Relaxed point defects in La2AlZn5 (Amm2)

Each is one defect in a periodic cell, named by the atoms that it adds and removes. Nearby atoms may have rearranged, and its site needn't be the most stable one. Unless it was free, the lattice is the bulk crystal's, which may come from another functional.

One La vacancy (Al6La11Zn30), relaxed in r2SCAN:
47
Lattice="0 0 10.6176 -6.6323 6.9505 -5.3088 -6.6323 -6.9505 5.3088" pbc="T T T"
Al -6.632 4.72 -2.182
Zn -7.892 2.316 -1.271
Zn -5.373 2.316 -1.271
La -6.632 0 1.048
La -6.632 4.63 1.036
Zn -8.788 2.336 1.204
Zn -4.477 2.336 1.204
Zn -9.851 0 2.187
Zn -3.414 0 2.187
Al -6.632 -2.303 3.177
Al -6.632 2.303 3.177
Zn -11.976 0 3.936
Zn -1.289 0 3.936
Zn -7.879 -4.626 4.038
Zn -5.385 -4.626 4.038
Zn -7.879 4.626 4.038
Zn -5.385 4.626 4.038
Zn -7.885 0 4.1
Zn -5.38 0 4.1
La -9.941 -2.349 4.226
La -3.324 -2.349 4.226
La -9.941 2.349 4.226
La -3.324 2.349 4.226
La -6.632 -2.335 6.37
La -6.632 2.335 6.37
Zn -11.196 0 6.544
Zn -2.069 0 6.544
Zn -8.549 -4.833 6.575
Zn -4.716 -4.833 6.575
Zn -8.697 0 6.576
Zn -4.567 0 6.576
Zn -8.549 4.833 6.575
Zn -4.716 4.833 6.575
Zn -9.967 -2.296 7.44
Zn -3.298 -2.296 7.44
Zn -9.967 2.296 7.44
Zn -3.298 2.296 7.44
Al -6.632 -4.72 8.436
Al -6.632 0 8.486
Al 0 0 8.551
Zn -7.892 -2.316 9.347
Zn -5.373 -2.316 9.347
La -9.976 0 9.586
La -3.288 0 9.586
La -6.632 -4.63 11.654
Zn -8.788 -2.336 11.821
Zn -4.477 -2.336 11.821

One Zn vacancy (Al6La12Zn29), relaxed in r2SCAN:
47
Lattice="0 0 10.6176 -6.6323 6.9505 -5.3088 -6.6323 -6.9505 5.3088" pbc="T T T"
Al -6.691 4.567 -2.127
Zn -7.909 2.292 -1.268
Zn -5.381 2.302 -1.274
La -6.629 0 1.026
La -6.642 4.601 1.116
La -0.008 0 1.152
Zn -8.714 2.323 1.219
Zn -4.564 2.329 1.218
Zn -9.799 0 2.018
Zn -3.423 0 2.026
Al -6.655 -2.283 3.185
Al -6.655 2.283 3.185
Zn -5.386 0 4.047
Zn -7.93 -4.567 4.084
Zn -5.374 -4.583 4.086
Zn -7.908 0 4.05
Zn -7.93 4.567 4.084
Zn -5.374 4.583 4.086
La -10.08 -2.212 4.198
La -3.229 -2.228 4.205
La -10.08 2.212 4.198
La -3.229 2.228 4.205
Zn -0.539 0 4.351
La -6.65 -2.304 6.348
La -6.65 2.304 6.348
Zn -8.709 -4.631 6.541
Zn -8.782 0 6.52
Zn -4.527 0 6.526
Zn -8.709 4.631 6.541
Zn -4.586 -4.633 6.555
Zn -2.012 0 6.593
Zn -4.586 4.633 6.555
Zn -11.297 0 6.689
Zn -9.979 -2.338 7.447
Zn -3.313 -2.346 7.448
Zn -9.979 2.338 7.447
Zn -3.313 2.346 7.448
Al -6.691 -4.567 8.491
Al -6.649 0 8.463
Al -0.03 0 8.582
Zn -7.909 -2.292 9.35
Zn -5.381 -2.302 9.343
La -9.987 0 9.547
La -3.296 0 9.5
La -6.642 -4.601 11.733
Zn -8.714 -2.323 11.836
Zn -4.564 -2.329 11.835

One Al vacancy (Al5La12Zn30), relaxed in r2SCAN:
47
Lattice="0 0 10.6176 -6.6323 6.9505 -5.3088 -6.6323 -6.9505 5.3088" pbc="T T T"
Al -6.632 4.674 -2.095
Zn -7.891 2.323 -1.241
Zn -5.373 2.323 -1.241
La 0 0 0.916
La -6.632 0 1.077
Zn -8.672 2.362 1.231
Zn -4.592 2.362 1.231
La -6.632 4.756 1.2
Zn -9.931 0 2.121
Zn -3.334 0 2.121
Al -6.632 -2.296 3.206
Al -6.632 2.296 3.206
Zn -12.001 0 3.992
Zn -1.263 0 3.992
Zn -7.886 -4.583 4.092
Zn -5.378 -4.583 4.092
Zn -7.89 0 4.081
Zn -5.375 0 4.081
Zn -7.886 4.583 4.092
Zn -5.378 4.583 4.092
La -9.945 -2.339 4.209
La -3.32 -2.339 4.209
La -9.945 2.339 4.209
La -3.32 2.339 4.209
Zn -10.932 0 6.331
Zn -2.333 0 6.331
La -6.632 -2.362 6.398
La -6.632 2.362 6.398
Zn -8.721 -4.653 6.572
Zn -4.543 -4.653 6.572
Zn -8.539 0 6.623
Zn -4.725 0 6.623
Zn -8.721 4.653 6.572
Zn -4.543 4.653 6.572
Zn -9.984 -2.298 7.441
Zn -3.281 -2.298 7.441
Zn -9.984 2.298 7.441
Zn -3.281 2.298 7.441
Al -6.632 -4.674 8.523
Al -6.632 0 8.534
Zn -7.891 -2.323 9.376
Zn -5.373 -2.323 9.376
La -9.958 0 9.513
La -3.307 0 9.513
La -6.632 -4.756 11.818
Zn -8.672 -2.362 11.849
Zn -4.592 -2.362 11.849
